Relaxed structures from a DFT study of these cases:
- a single Ru adatom on bare wurtzite ZnO(10-10)
- a 2-atom Ru cluster on bare wurtzite ZnO(10-10)
- a 3-atom Ru cluster on bare wurtzite ZnO(10-10)
- a 4-atom Ru cluster on bare wurtzite ZnO(10-10)
- a 5-atom Ru cluster on bare wurtzite ZnO(10-10)
- a 6-atom Ru cluster on bare wurtzite ZnO(10-10)

They can include metastable forms and reference structures, such as a clean host or a free molecule. Learned potentials proposed many of the starting structures, and made any amorphous part.

A slab (O64Ru2Zn64), relaxed in r2SCAN+rVV10 with the first 64 atoms held:
130
Lattice="12.9027 0 0 0 10.3924 0 0 0 27.8" pbc="T T F"
O 1.607 1.972 2
O 4.833 1.972 2
O 8.059 1.972 2
O 11.284 1.972 2
O 1.607 7.168 2
O 4.833 7.168 2
O 8.059 7.168 2
O 11.284 7.168 2
Zn 1.607 0.163 2.344
Zn 4.833 0.163 2.344
Zn 8.059 0.163 2.344
Zn 11.284 0.163 2.344
Zn 1.607 5.359 2.344
Zn 4.833 5.359 2.344
Zn 8.059 5.359 2.344
Zn 11.284 5.359 2.344
Zn 3.22 2.578 2.815
Zn 6.446 2.578 2.815
Zn 9.671 2.578 2.815
Zn 12.897 2.578 2.815
Zn 3.22 7.774 2.815
Zn 6.446 7.774 2.815
Zn 9.671 7.774 2.815
Zn 12.897 7.774 2.815
O 3.22 4.541 2.964
O 6.446 4.541 2.964
O 9.671 4.541 2.964
O 12.897 4.541 2.964
O 3.22 9.737 2.964
O 6.446 9.737 2.964
O 9.671 9.737 2.964
O 12.897 9.737 2.964
O 3.22 1.941 4.765
O 6.446 1.941 4.765
O 9.671 1.941 4.765
O 12.897 1.941 4.765
O 3.22 7.137 4.765
O 6.446 7.137 4.765
O 9.671 7.137 4.765
O 12.897 7.137 4.765
Zn 3.22 5.179 4.878
Zn 6.446 5.179 4.878
Zn 9.671 5.179 4.878
Zn 12.897 5.179 4.878
Zn 3.22 10.376 4.878
Zn 6.446 10.376 4.878
Zn 9.671 10.376 4.878
Zn 12.897 10.376 4.878
Zn 1.607 2.556 5.675
Zn 4.833 2.556 5.675
Zn 8.059 2.556 5.675
Zn 11.284 2.556 5.675
Zn 1.607 7.752 5.675
Zn 4.833 7.752 5.675
Zn 8.059 7.752 5.675
Zn 11.284 7.752 5.675
O 1.607 4.53 5.758
O 4.833 4.53 5.758
O 8.059 4.53 5.758
O 11.284 4.53 5.758
O 1.607 9.726 5.758
O 4.833 9.726 5.758
O 8.059 9.726 5.758
O 11.284 9.726 5.758
O 8.059 1.933 7.523
O 8.058 7.121 7.544
O 4.81 1.942 7.557
O 11.307 1.942 7.557
O 1.607 1.962 7.611
Zn 4.799 5.155 7.633
Zn 8.059 5.162 7.592
Zn 11.319 5.155 7.633
O 1.607 7.108 7.57
O 4.811 7.122 7.553
O 11.306 7.122 7.553
Zn 1.607 10.367 7.648
Zn 4.82 10.36 7.641
Zn 8.059 10.36 7.635
Zn 11.297 10.359 7.641
Zn 1.607 5.126 7.683
Zn 6.453 2.527 8.444
Zn 9.665 2.527 8.444
Zn 6.438 7.803 8.392
Zn 9.679 7.803 8.392
Zn 3.24 2.572 8.522
Zn 12.876 2.572 8.523
O 6.444 4.515 8.496
O 9.673 4.515 8.496
Zn 0.001 7.769 8.469
Zn 3.213 7.769 8.469
O 6.442 9.74 8.521
O 9.675 9.74 8.521
O 3.237 4.541 8.631
O 12.881 4.541 8.631
O 3.216 9.733 8.563
O 12.901 9.734 8.564
O 6.512 1.884 10.283
O 9.605 1.883 10.282
Zn 6.638 5.156 10.307
Zn 9.479 5.155 10.306
O 6.43 7.107 10.26
O 9.686 7.106 10.26
O 3.225 7.094 10.39
O 12.892 7.095 10.39
Zn 3.252 0.004 10.513
Zn 12.864 0.004 10.514
O 3.307 1.996 10.464
O 12.807 1.996 10.465
Zn 6.487 10.335 10.493
Zn 9.63 10.335 10.493
Zn 3.259 5.13 10.59
Zn 12.861 5.13 10.589
Zn 1.606 2.697 11.026
Zn 8.058 7.818 11.012
Zn 4.854 7.928 10.971
Zn 11.263 7.927 10.971
Zn 1.607 7.958 10.965
Zn 5.007 2.659 11.187
Zn 8.059 2.74 11.234
Zn 11.107 2.659 11.192
O 1.608 4.527 11.347
O 8.058 9.634 11.307
O 4.854 9.738 11.301
O 11.263 9.737 11.301
O 1.607 9.779 11.265
O 4.938 4.568 11.488
O 11.183 4.571 11.487
Ru 6.705 4.401 12.587
Ru 9.42 4.399 12.585
O 8.063 4.599 13.803

A slab (O64Ru2Zn64, net moment 4 μB), relaxed in PBEsol with the first 64 atoms held:
130
Lattice="12.9027 0 0 0 10.3924 0 0 0 27.8" pbc="T T F"
O 1.607 1.972 2
O 4.833 1.972 2
O 8.059 1.972 2
O 11.284 1.972 2
O 1.607 7.168 2
O 4.833 7.168 2
O 8.059 7.168 2
O 11.284 7.168 2
Zn 1.607 0.163 2.344
Zn 4.833 0.163 2.344
Zn 8.059 0.163 2.344
Zn 11.284 0.163 2.344
Zn 1.607 5.359 2.344
Zn 4.833 5.359 2.344
Zn 8.059 5.359 2.344
Zn 11.284 5.359 2.344
Zn 3.22 2.578 2.815
Zn 6.446 2.578 2.815
Zn 9.671 2.578 2.815
Zn 12.897 2.578 2.815
Zn 3.22 7.774 2.815
Zn 6.446 7.774 2.815
Zn 9.671 7.774 2.815
Zn 12.897 7.774 2.815
O 3.22 4.541 2.964
O 6.446 4.541 2.964
O 9.671 4.541 2.964
O 12.897 4.541 2.964
O 3.22 9.737 2.964
O 6.446 9.737 2.964
O 9.671 9.737 2.964
O 12.897 9.737 2.964
O 3.22 1.941 4.765
O 6.446 1.941 4.765
O 9.671 1.941 4.765
O 12.897 1.941 4.765
O 3.22 7.137 4.765
O 6.446 7.137 4.765
O 9.671 7.137 4.765
O 12.897 7.137 4.765
Zn 3.22 5.179 4.878
Zn 6.446 5.179 4.878
Zn 9.671 5.179 4.878
Zn 12.897 5.179 4.878
Zn 3.22 10.376 4.878
Zn 6.446 10.376 4.878
Zn 9.671 10.376 4.878
Zn 12.897 10.376 4.878
Zn 1.607 2.556 5.675
Zn 4.833 2.556 5.675
Zn 8.059 2.556 5.675
Zn 11.284 2.556 5.675
Zn 1.607 7.752 5.675
Zn 4.833 7.752 5.675
Zn 8.059 7.752 5.675
Zn 11.284 7.752 5.675
O 1.607 4.53 5.758
O 4.833 4.53 5.758
O 8.059 4.53 5.758
O 11.284 4.53 5.758
O 1.607 9.726 5.758
O 4.833 9.726 5.758
O 8.059 9.726 5.758
O 11.284 9.726 5.758
O 8.059 7.127 7.546
O 11.283 7.127 7.547
O 1.611 1.931 7.567
O 4.829 1.931 7.566
O 8.047 1.945 7.566
O 11.297 1.944 7.565
Zn 1.604 5.164 7.649
Zn 4.835 5.166 7.646
Zn 8.059 5.169 7.628
Zn 11.285 5.169 7.628
O 1.582 7.134 7.581
O 4.854 7.135 7.58
Zn 1.611 10.336 7.648
Zn 4.827 10.337 7.648
Zn 8.036 10.355 7.635
Zn 11.307 10.354 7.635
Zn 3.22 2.588 8.448
Zn 9.671 7.852 8.428
Zn 9.672 2.513 8.458
Zn 0.004 2.561 8.462
Zn 6.435 2.56 8.46
Zn 3.218 7.753 8.459
Zn 6.489 7.779 8.51
Zn 12.851 7.776 8.516
O 9.671 9.806 8.521
O 3.221 4.549 8.583
O 6.462 4.528 8.582
O 9.672 4.488 8.556
O 12.88 4.529 8.588
O -0.001 9.741 8.561
O 3.219 9.719 8.561
O 6.44 9.743 8.559
O 9.669 7.208 10.234
Zn 9.67 5.301 10.327
O 3.223 1.929 10.361
O 6.447 1.908 10.386
O 9.673 1.885 10.398
O 12.893 1.905 10.387
O 3.218 7.126 10.394
O 6.476 7.149 10.401
O 12.861 7.146 10.408
Zn 0.061 5.218 10.469
Zn 6.378 5.221 10.459
Zn 9.671 10.217 10.508
Zn 3.22 10.349 10.508
Zn 6.482 10.285 10.529
Zn 12.858 10.282 10.53
Zn 3.223 5.166 10.553
Zn 1.61 2.731 10.977
Zn 4.832 2.737 10.982
Zn 8.062 2.656 10.997
Zn 11.282 2.661 11
Zn 1.583 7.964 10.974
Zn 4.852 7.968 10.971
O 8.064 9.667 11.337
O 11.276 9.663 11.339
O 1.609 9.774 11.341
O 4.83 9.776 11.344
O 1.596 4.536 11.368
O 4.851 4.543 11.375
O 8.058 4.521 11.38
O 11.279 4.524 11.392
Zn 8.147 7.78 11.456
Zn 11.187 7.777 11.462
Ru 8.574 5.723 12.895
Ru 10.741 5.724 12.903

A slab (O64Ru2Zn64, net moment 4 μB), relaxed in rev-vdW-DF2 with the first 64 atoms held:
130
Lattice="12.9027 0 0 0 10.3924 0 0 0 27.8" pbc="T T F"
O 1.607 1.972 2
O 4.833 1.972 2
O 8.059 1.972 2
O 11.284 1.972 2
O 1.607 7.168 2
O 4.833 7.168 2
O 8.059 7.168 2
O 11.284 7.168 2
Zn 1.607 0.163 2.344
Zn 4.833 0.163 2.344
Zn 8.059 0.163 2.344
Zn 11.284 0.163 2.344
Zn 1.607 5.359 2.344
Zn 4.833 5.359 2.344
Zn 8.059 5.359 2.344
Zn 11.284 5.359 2.344
Zn 3.22 2.578 2.815
Zn 6.446 2.578 2.815
Zn 9.671 2.578 2.815
Zn 12.897 2.578 2.815
Zn 3.22 7.774 2.815
Zn 6.446 7.774 2.815
Zn 9.671 7.774 2.815
Zn 12.897 7.774 2.815
O 3.22 4.541 2.964
O 6.446 4.541 2.964
O 9.671 4.541 2.964
O 12.897 4.541 2.964
O 3.22 9.737 2.964
O 6.446 9.737 2.964
O 9.671 9.737 2.964
O 12.897 9.737 2.964
O 3.22 1.941 4.765
O 6.446 1.941 4.765
O 9.671 1.941 4.765
O 12.897 1.941 4.765
O 3.22 7.137 4.765
O 6.446 7.137 4.765
O 9.671 7.137 4.765
O 12.897 7.137 4.765
Zn 3.22 5.179 4.878
Zn 6.446 5.179 4.878
Zn 9.671 5.179 4.878
Zn 12.897 5.179 4.878
Zn 3.22 10.376 4.878
Zn 6.446 10.376 4.878
Zn 9.671 10.376 4.878
Zn 12.897 10.376 4.878
Zn 1.607 2.556 5.675
Zn 4.833 2.556 5.675
Zn 8.059 2.556 5.675
Zn 11.284 2.556 5.675
Zn 1.607 7.752 5.675
Zn 4.833 7.752 5.675
Zn 8.059 7.752 5.675
Zn 11.284 7.752 5.675
O 1.607 4.53 5.758
O 4.833 4.53 5.758
O 8.059 4.53 5.758
O 11.284 4.53 5.758
O 1.607 9.726 5.758
O 4.833 9.726 5.758
O 8.059 9.726 5.758
O 11.284 9.726 5.758
O 1.612 1.935 7.588
O 4.828 1.934 7.588
O 8.046 1.943 7.585
O 11.297 1.943 7.585
Zn 8.055 5.161 7.65
Zn 11.288 5.161 7.65
O 1.585 7.137 7.603
O 4.855 7.137 7.603
O 8.062 7.131 7.572
O 11.281 7.131 7.572
Zn 1.607 5.157 7.673
Zn 4.833 5.157 7.673
Zn 1.613 10.329 7.672
Zn 4.827 10.329 7.672
Zn 8.037 10.343 7.658
Zn 11.306 10.342 7.658
Zn 0.003 2.549 8.517
Zn 6.437 2.548 8.517
Zn 9.672 2.5 8.511
Zn 3.22 2.577 8.508
Zn 3.22 7.743 8.52
Zn 9.671 7.829 8.507
O 6.461 4.529 8.64
O 9.671 4.487 8.597
O 12.882 4.53 8.641
O 3.22 4.552 8.648
Zn 6.489 7.766 8.57
Zn 12.854 7.765 8.571
O 0 9.743 8.618
O 3.22 9.722 8.621
O 6.439 9.744 8.618
O 9.671 9.8 8.58
O 9.671 7.199 10.337
O 3.221 1.933 10.44
Zn 9.671 5.279 10.387
O 6.448 1.913 10.459
O 9.672 1.89 10.466
O 12.894 1.912 10.46
Zn 0.056 5.206 10.539
Zn 6.384 5.207 10.536
O 3.22 7.127 10.472
O 6.483 7.147 10.479
O 12.859 7.146 10.48
Zn 3.221 5.157 10.641
Zn 9.671 10.213 10.58
Zn 3.22 10.34 10.586
Zn 6.481 10.279 10.602
Zn 12.861 10.278 10.602
Zn 8.062 2.635 11.143
Zn 11.281 2.637 11.144
Zn 1.609 2.713 11.129
Zn 4.831 2.715 11.131
Zn 1.581 7.945 11.12
Zn 4.858 7.946 11.12
O 1.586 4.54 11.49
O 4.856 4.541 11.493
O 8.077 4.525 11.49
O 11.264 4.526 11.493
O 8.065 9.676 11.451
O 11.277 9.676 11.451
O 1.609 9.773 11.459
O 4.831 9.774 11.46
Zn 8.143 7.776 11.59
Zn 11.198 7.776 11.591
Ru 8.577 5.706 13.053
Ru 10.759 5.707 13.056

A slab (O64Ru3Zn64, net moment 6 μB), relaxed in r2SCAN+rVV10 with the first 64 atoms held:
131
Lattice="12.9027 0 0 0 10.3924 0 0 0 27.8" pbc="T T F"
O 1.607 1.972 2
O 4.833 1.972 2
O 8.059 1.972 2
O 11.284 1.972 2
O 1.607 7.168 2
O 4.833 7.168 2
O 8.059 7.168 2
O 11.284 7.168 2
Zn 1.607 0.163 2.344
Zn 4.833 0.163 2.344
Zn 8.059 0.163 2.344
Zn 11.284 0.163 2.344
Zn 1.607 5.359 2.344
Zn 4.833 5.359 2.344
Zn 8.059 5.359 2.344
Zn 11.284 5.359 2.344
Zn 3.22 2.578 2.815
Zn 6.446 2.578 2.815
Zn 9.671 2.578 2.815
Zn 12.897 2.578 2.815
Zn 3.22 7.774 2.815
Zn 6.446 7.774 2.815
Zn 9.671 7.774 2.815
Zn 12.897 7.774 2.815
O 3.22 4.541 2.964
O 6.446 4.541 2.964
O 9.671 4.541 2.964
O 12.897 4.541 2.964
O 3.22 9.737 2.964
O 6.446 9.737 2.964
O 9.671 9.737 2.964
O 12.897 9.737 2.964
O 3.22 1.941 4.765
O 6.446 1.941 4.765
O 9.671 1.941 4.765
O 12.897 1.941 4.765
O 3.22 7.137 4.765
O 6.446 7.137 4.765
O 9.671 7.137 4.765
O 12.897 7.137 4.765
Zn 3.22 5.179 4.878
Zn 6.446 5.179 4.878
Zn 9.671 5.179 4.878
Zn 12.897 5.179 4.878
Zn 3.22 10.376 4.878
Zn 6.446 10.376 4.878
Zn 9.671 10.376 4.878
Zn 12.897 10.376 4.878
Zn 1.607 2.556 5.675
Zn 4.833 2.556 5.675
Zn 8.059 2.556 5.675
Zn 11.284 2.556 5.675
Zn 1.607 7.752 5.675
Zn 4.833 7.752 5.675
Zn 8.059 7.752 5.675
Zn 11.284 7.752 5.675
O 1.607 4.53 5.758
O 4.833 4.53 5.758
O 8.059 4.53 5.758
O 11.284 4.53 5.758
O 1.607 9.726 5.758
O 4.833 9.726 5.758
O 8.059 9.726 5.758
O 11.284 9.726 5.758
O 1.608 1.926 7.539
O 4.832 1.926 7.539
O 8.036 1.939 7.577
O 11.307 1.939 7.577
Zn 8.064 5.141 7.644
Zn 11.279 5.141 7.644
Zn 1.584 5.159 7.63
Zn 4.856 5.159 7.63
O 1.596 7.139 7.56
O 4.845 7.139 7.559
O 8.065 7.125 7.559
O 11.278 7.125 7.559
Zn 1.614 10.361 7.63
Zn 4.826 10.361 7.63
Zn 8.055 10.363 7.643
Zn 11.287 10.363 7.643
Zn 3.22 2.637 8.424
Zn 9.671 2.561 8.45
Zn 3.22 7.725 8.441
Zn 6.458 7.761 8.445
Zn 9.671 7.782 8.44
Zn 12.885 7.761 8.445
Zn 0.042 2.576 8.503
Zn 6.398 2.576 8.503
O 6.451 4.539 8.547
O 12.891 4.539 8.547
O 3.22 4.594 8.499
O 9.671 4.524 8.554
O 0.009 9.725 8.568
O 3.22 9.692 8.564
O 6.431 9.726 8.568
O 9.671 9.742 8.569
O 3.22 1.994 10.225
Zn 3.22 0.076 10.374
O 9.671 1.933 10.377
O 0.041 1.954 10.396
O 6.4 1.954 10.396
O 3.22 7.084 10.363
O 6.455 7.101 10.357
O 9.672 7.13 10.352
O 12.887 7.1 10.357
Zn 6.478 0.015 10.456
Zn 12.864 0.014 10.454
Zn 3.22 5.044 10.466
Zn 0.021 5.095 10.506
Zn 6.418 5.096 10.506
Zn 9.672 5.155 10.499
Zn 9.671 10.365 10.53
Zn 8.033 2.748 10.975
Zn 11.31 2.747 10.975
Zn 1.604 7.834 10.981
Zn 4.836 7.835 10.981
Zn 8.059 7.93 10.976
Zn 11.284 7.931 10.976
O 1.617 4.5 11.313
O 4.822 4.501 11.313
O 8.061 4.562 11.319
O 11.282 4.561 11.32
O 8.039 9.742 11.336
O 11.303 9.743 11.335
Zn 1.701 2.609 11.43
Zn 4.739 2.61 11.43
O 1.601 9.68 11.353
O 4.838 9.681 11.355
Ru 2.063 0.586 12.935
Ru 4.375 0.589 12.936
Ru 3.218 2.408 13.936

A slab (O64Ru3Zn64, net moment 6 μB), relaxed in r2SCAN+rVV10 with the first 64 atoms held:
131
Lattice="12.9027 0 0 0 10.3924 0 0 0 27.8" pbc="T T F"
O 1.607 1.972 2
O 4.833 1.972 2
O 8.059 1.972 2
O 11.284 1.972 2
O 1.607 7.168 2
O 4.833 7.168 2
O 8.059 7.168 2
O 11.284 7.168 2
Zn 1.607 0.163 2.344
Zn 4.833 0.163 2.344
Zn 8.059 0.163 2.344
Zn 11.284 0.163 2.344
Zn 1.607 5.359 2.344
Zn 4.833 5.359 2.344
Zn 8.059 5.359 2.344
Zn 11.284 5.359 2.344
Zn 3.22 2.578 2.815
Zn 6.446 2.578 2.815
Zn 9.671 2.578 2.815
Zn 12.897 2.578 2.815
Zn 3.22 7.774 2.815
Zn 6.446 7.774 2.815
Zn 9.671 7.774 2.815
Zn 12.897 7.774 2.815
O 3.22 4.541 2.964
O 6.446 4.541 2.964
O 9.671 4.541 2.964
O 12.897 4.541 2.964
O 3.22 9.737 2.964
O 6.446 9.737 2.964
O 9.671 9.737 2.964
O 12.897 9.737 2.964
O 3.22 1.941 4.765
O 6.446 1.941 4.765
O 9.671 1.941 4.765
O 12.897 1.941 4.765
O 3.22 7.137 4.765
O 6.446 7.137 4.765
O 9.671 7.137 4.765
O 12.897 7.137 4.765
Zn 3.22 5.179 4.878
Zn 6.446 5.179 4.878
Zn 9.671 5.179 4.878
Zn 12.897 5.179 4.878
Zn 3.22 10.376 4.878
Zn 6.446 10.376 4.878
Zn 9.671 10.376 4.878
Zn 12.897 10.376 4.878
Zn 1.607 2.556 5.675
Zn 4.833 2.556 5.675
Zn 8.059 2.556 5.675
Zn 11.284 2.556 5.675
Zn 1.607 7.752 5.675
Zn 4.833 7.752 5.675
Zn 8.059 7.752 5.675
Zn 11.284 7.752 5.675
O 1.607 4.53 5.758
O 4.833 4.53 5.758
O 8.059 4.53 5.758
O 11.284 4.53 5.758
O 1.607 9.726 5.758
O 4.833 9.726 5.758
O 8.059 9.726 5.758
O 11.284 9.726 5.758
O 1.61 1.928 7.559
O 4.831 1.928 7.559
O 8.054 1.931 7.558
O 11.289 1.93 7.558
Zn 1.608 5.169 7.639
Zn 4.832 5.168 7.639
Zn 8.059 5.165 7.638
Zn 11.283 5.165 7.638
O 1.595 7.144 7.575
O 4.845 7.144 7.575
O 8.064 7.133 7.553
O 11.278 7.133 7.553
Zn 1.616 10.344 7.639
Zn 4.824 10.344 7.639
Zn 8.05 10.351 7.627
Zn 11.292 10.351 7.627
Zn 3.22 2.577 8.444
Zn 6.442 2.589 8.435
Zn 9.672 2.582 8.428
Zn 12.901 2.589 8.435
O 3.22 4.537 8.548
O 6.444 4.544 8.547
O 9.671 4.531 8.536
O 12.898 4.544 8.547
Zn 3.22 7.777 8.452
Zn 6.478 7.764 8.485
Zn 9.671 7.762 8.48
Zn 12.864 7.765 8.485
O 6.444 9.732 8.545
O 9.671 9.733 8.524
O 12.898 9.732 8.545
O 3.22 9.738 8.574
O 0.006 1.932 10.346
O 6.434 1.932 10.346
O 9.672 1.916 10.336
O 9.671 7.135 10.331
O 3.221 1.926 10.363
O 3.22 7.146 10.37
O 6.493 7.149 10.385
O 12.85 7.149 10.385
Zn 9.672 10.34 10.401
Zn 0.049 10.358 10.446
Zn 6.391 10.357 10.447
Zn 3.219 5.18 10.491
Zn 6.452 5.178 10.493
Zn 9.67 5.172 10.477
Zn 12.891 5.178 10.493
Zn 3.22 10.349 10.532
Zn 8.06 2.732 10.964
Zn 11.284 2.734 10.964
Zn 1.611 2.767 10.967
Zn 4.83 2.767 10.966
Zn 1.581 7.92 10.997
Zn 4.858 7.919 10.997
O 8.062 4.544 11.299
O 11.28 4.546 11.299
O 1.605 4.574 11.309
O 4.834 4.575 11.309
Zn 8.104 7.711 11.335
Zn 11.238 7.71 11.335
O 8.033 9.815 11.289
O 11.31 9.813 11.287
O 1.604 9.737 11.351
O 4.836 9.736 11.351
Ru 8.528 9.239 13.222
Ru 10.819 9.239 13.222
Ru 9.673 8.204 15.026

A slab (O64Ru3Zn64, net moment 6 μB), relaxed in PBEsol with the first 64 atoms held:
131
Lattice="12.9027 0 0 0 10.3924 0 0 0 27.8" pbc="T T F"
O 1.607 1.972 2
O 4.833 1.972 2
O 8.059 1.972 2
O 11.284 1.972 2
O 1.607 7.168 2
O 4.833 7.168 2
O 8.059 7.168 2
O 11.284 7.168 2
Zn 1.607 0.163 2.344
Zn 4.833 0.163 2.344
Zn 8.059 0.163 2.344
Zn 11.284 0.163 2.344
Zn 1.607 5.359 2.344
Zn 4.833 5.359 2.344
Zn 8.059 5.359 2.344
Zn 11.284 5.359 2.344
Zn 3.22 2.578 2.815
Zn 6.446 2.578 2.815
Zn 9.671 2.578 2.815
Zn 12.897 2.578 2.815
Zn 3.22 7.774 2.815
Zn 6.446 7.774 2.815
Zn 9.671 7.774 2.815
Zn 12.897 7.774 2.815
O 3.22 4.541 2.964
O 6.446 4.541 2.964
O 9.671 4.541 2.964
O 12.897 4.541 2.964
O 3.22 9.737 2.964
O 6.446 9.737 2.964
O 9.671 9.737 2.964
O 12.897 9.737 2.964
O 3.22 1.941 4.765
O 6.446 1.941 4.765
O 9.671 1.941 4.765
O 12.897 1.941 4.765
O 3.22 7.137 4.765
O 6.446 7.137 4.765
O 9.671 7.137 4.765
O 12.897 7.137 4.765
Zn 3.22 5.179 4.878
Zn 6.446 5.179 4.878
Zn 9.671 5.179 4.878
Zn 12.897 5.179 4.878
Zn 3.22 10.376 4.878
Zn 6.446 10.376 4.878
Zn 9.671 10.376 4.878
Zn 12.897 10.376 4.878
Zn 1.607 2.556 5.675
Zn 4.833 2.556 5.675
Zn 8.059 2.556 5.675
Zn 11.284 2.556 5.675
Zn 1.607 7.752 5.675
Zn 4.833 7.752 5.675
Zn 8.059 7.752 5.675
Zn 11.284 7.752 5.675
O 1.607 4.53 5.758
O 4.833 4.53 5.758
O 8.059 4.53 5.758
O 11.284 4.53 5.758
O 1.607 9.726 5.758
O 4.833 9.726 5.758
O 8.059 9.726 5.758
O 11.284 9.726 5.758
O 1.606 1.928 7.544
O 4.834 1.928 7.544
O 8.036 1.94 7.582
O 11.307 1.94 7.582
Zn 8.063 5.141 7.648
Zn 11.279 5.14 7.648
Zn 1.586 5.16 7.633
Zn 4.854 5.16 7.633
O 1.597 7.143 7.566
O 4.843 7.143 7.566
O 8.063 7.126 7.563
O 11.279 7.126 7.563
Zn 1.615 10.362 7.635
Zn 4.825 10.362 7.635
Zn 8.056 10.363 7.646
Zn 11.286 10.363 7.646
Zn 3.22 2.636 8.43
Zn 9.671 7.779 8.449
Zn 0.041 2.576 8.514
Zn 6.399 2.577 8.514
Zn 9.671 2.565 8.456
O 3.22 4.594 8.511
Zn 3.22 7.733 8.453
Zn 6.458 7.764 8.453
Zn 12.885 7.764 8.453
O 6.45 4.541 8.556
O 9.671 4.529 8.566
O 12.892 4.541 8.556
O 0.009 9.73 8.579
O 3.22 9.702 8.586
O 6.431 9.73 8.58
O 9.671 9.741 8.577
O 3.22 2 10.236
Zn 3.22 0.085 10.399
O 9.671 1.932 10.387
O 0.048 1.959 10.416
O 6.392 1.959 10.416
O 3.22 7.083 10.379
O 6.462 7.096 10.369
O 9.671 7.126 10.366
O 12.88 7.096 10.369
Zn 6.489 0.021 10.467
Zn 12.854 0.021 10.467
Zn 3.22 5.039 10.479
Zn 0.014 5.091 10.518
Zn 6.426 5.091 10.518
Zn 9.671 5.153 10.518
Zn 9.671 10.366 10.54
Zn 8.034 2.756 10.971
Zn 11.309 2.756 10.971
Zn 1.599 7.832 10.983
Zn 4.84 7.832 10.983
Zn 8.062 7.949 10.972
Zn 11.281 7.948 10.972
O 1.614 4.517 11.333
O 4.825 4.517 11.334
O 8.062 4.564 11.348
O 11.28 4.564 11.348
O 1.586 9.675 11.383
O 4.854 9.676 11.384
O 8.043 9.753 11.362
O 11.3 9.752 11.362
Zn 1.709 2.628 11.454
Zn 4.731 2.628 11.453
Ru 2.064 0.582 12.919
Ru 4.376 0.583 12.919
Ru 3.219 2.425 13.841

A slab (O64Ru3Zn64, net moment 6 μB), relaxed in rev-vdW-DF2 with the first 64 atoms held:
131
Lattice="12.9027 0 0 0 10.3924 0 0 0 27.8" pbc="T T F"
O 1.607 1.972 2
O 4.833 1.972 2
O 8.059 1.972 2
O 11.284 1.972 2
O 1.607 7.168 2
O 4.833 7.168 2
O 8.059 7.168 2
O 11.284 7.168 2
Zn 1.607 0.163 2.344
Zn 4.833 0.163 2.344
Zn 8.059 0.163 2.344
Zn 11.284 0.163 2.344
Zn 1.607 5.359 2.344
Zn 4.833 5.359 2.344
Zn 8.059 5.359 2.344
Zn 11.284 5.359 2.344
Zn 3.22 2.578 2.815
Zn 6.446 2.578 2.815
Zn 9.671 2.578 2.815
Zn 12.897 2.578 2.815
Zn 3.22 7.774 2.815
Zn 6.446 7.774 2.815
Zn 9.671 7.774 2.815
Zn 12.897 7.774 2.815
O 3.22 4.541 2.964
O 6.446 4.541 2.964
O 9.671 4.541 2.964
O 12.897 4.541 2.964
O 3.22 9.737 2.964
O 6.446 9.737 2.964
O 9.671 9.737 2.964
O 12.897 9.737 2.964
O 3.22 1.941 4.765
O 6.446 1.941 4.765
O 9.671 1.941 4.765
O 12.897 1.941 4.765
O 3.22 7.137 4.765
O 6.446 7.137 4.765
O 9.671 7.137 4.765
O 12.897 7.137 4.765
Zn 3.22 5.179 4.878
Zn 6.446 5.179 4.878
Zn 9.671 5.179 4.878
Zn 12.897 5.179 4.878
Zn 3.22 10.376 4.878
Zn 6.446 10.376 4.878
Zn 9.671 10.376 4.878
Zn 12.897 10.376 4.878
Zn 1.607 2.556 5.675
Zn 4.833 2.556 5.675
Zn 8.059 2.556 5.675
Zn 11.284 2.556 5.675
Zn 1.607 7.752 5.675
Zn 4.833 7.752 5.675
Zn 8.059 7.752 5.675
Zn 11.284 7.752 5.675
O 1.607 4.53 5.758
O 4.833 4.53 5.758
O 8.059 4.53 5.758
O 11.284 4.53 5.758
O 1.607 9.726 5.758
O 4.833 9.726 5.758
O 8.059 9.726 5.758
O 11.284 9.726 5.758
O 1.609 1.931 7.569
O 4.831 1.931 7.569
O 8.037 1.942 7.604
O 11.306 1.942 7.604
O 1.597 7.141 7.585
O 4.843 7.141 7.585
O 8.065 7.128 7.585
O 11.278 7.128 7.585
Zn 1.586 5.147 7.657
Zn 4.854 5.147 7.657
Zn 8.064 5.132 7.672
Zn 11.278 5.132 7.672
Zn 1.611 10.354 7.657
Zn 4.829 10.354 7.657
Zn 8.059 10.354 7.672
Zn 11.284 10.354 7.671
Zn 3.22 2.614 8.507
Zn 9.671 2.552 8.517
Zn 3.22 7.717 8.506
Zn 6.457 7.749 8.509
Zn 12.886 7.749 8.509
Zn 9.671 7.769 8.508
Zn 0.039 2.564 8.569
Zn 6.401 2.564 8.569
O 6.451 4.542 8.616
O 9.671 4.529 8.626
O 12.892 4.542 8.615
O 3.22 4.588 8.57
O 0.007 9.729 8.635
O 3.22 9.699 8.629
O 6.432 9.729 8.635
O 9.671 9.744 8.644
O 3.22 1.994 10.338
O 3.22 7.086 10.449
O 6.459 7.1 10.443
O 9.671 7.129 10.442
O 12.883 7.1 10.443
Zn 6.487 0.006 10.539
Zn 12.855 0.006 10.539
Zn 3.22 0.066 10.459
O 9.671 1.931 10.465
O 0.047 1.956 10.487
O 6.393 1.956 10.488
Zn 3.22 5.033 10.551
Zn 0.016 5.083 10.595
Zn 6.423 5.084 10.595
Zn 9.671 5.144 10.594
Zn 9.671 10.354 10.63
Zn 8.031 2.739 11.117
Zn 11.311 2.739 11.117
Zn 1.601 7.812 11.127
Zn 4.839 7.813 11.127
Zn 8.06 7.923 11.122
Zn 11.283 7.923 11.122
O 1.617 4.52 11.448
O 4.823 4.519 11.448
O 8.061 4.566 11.464
O 11.281 4.566 11.464
O 1.601 9.681 11.488
O 4.839 9.681 11.488
O 8.036 9.748 11.484
O 11.307 9.749 11.485
Zn 1.699 2.617 11.576
Zn 4.741 2.617 11.576
Ru 2.053 0.571 13.07
Ru 4.385 0.571 13.071
Ru 3.218 2.38 14.088
